Computed properties of KLiVF6 (F-43m)

This crystal was built from KNaVF6 (F-43m; itself a randomly generated crystal) by replacing Na by Li.

VASP relaxed the cell in PBEsol, with PBE PAW potentials (Li_sv, F, K_sv, V_sv), a 520 eV cutoff, Gaussian smearing of 0.1 eV. A copy was also relaxed with PBE+U (GPAW; U = 3.25 eV on V 3d) and the machine-learned potential PET-OMat-S.

Computing times, on virtual CPUs of a shared server
Method | k-points | One run
PBEsol (VASP) | 7×7×7 | not given
PBE+U (GPAW) | 7×7×7 | 91 s on 2 CPUs
PET-OMat-S | n/a | under 1 s on 1 CPU
One run is the wall time to compute the 9-atom cell from scratch, at fixed geometry with those k-points, plus any analysis of its bands, orbitals and charges, which differs between methods.

The density of states is a broadened average over interpolated bands, and can be 20% or more from the value at the Fermi level itself. PBEsol often misses the gap of magnetic compounds like this one. Bulk KLiVF6 was computed with parallel spins. At its relaxed geometry under PBEsol, one antiparallel start ends about 20 meV per magnetic atom higher, and no other order was tried.

The crystal is cubic (F-43m). Its primitive cell in extended XYZ format, in Å:
9
Lattice="-2.7633 -2.7633 3.9079 0 -5.5265 0 2.7633 -2.7633 3.9079" pbc="T T T"
F 1.309 -1.454 1.954
F 0 -2.763 3.805
F -1.309 -1.454 1.954
F 0 -2.763 0.103
F -1.309 -4.072 1.954
F 1.309 -4.072 1.954
Li 0 -8.29 5.862
K 0 -5.527 3.908
V 0 -2.763 1.954

Property | Method and value
Formation energy (eV/atom) | PBEsol gives −2.934
Spin moment per atom (μB) | PBEsol gives 0.11, PBE+U gives 0.11
Volume per atom (Å³) | PBEsol gives 13.26, PBE+U gives 14.19, PET-OMat-S gives 14.15
Bulk modulus (GPa) | PET-OMat-S gives 36
Density of states at E_F (states/eV per atom) | PBEsol gives 0.79, PBE+U gives 0.79

It has no band gap in PBEsol, and the states at the Fermi level are mainly V d.

At 0 K, PET-OMat-S finds no imaginary vibration in a supercell of 72 atoms.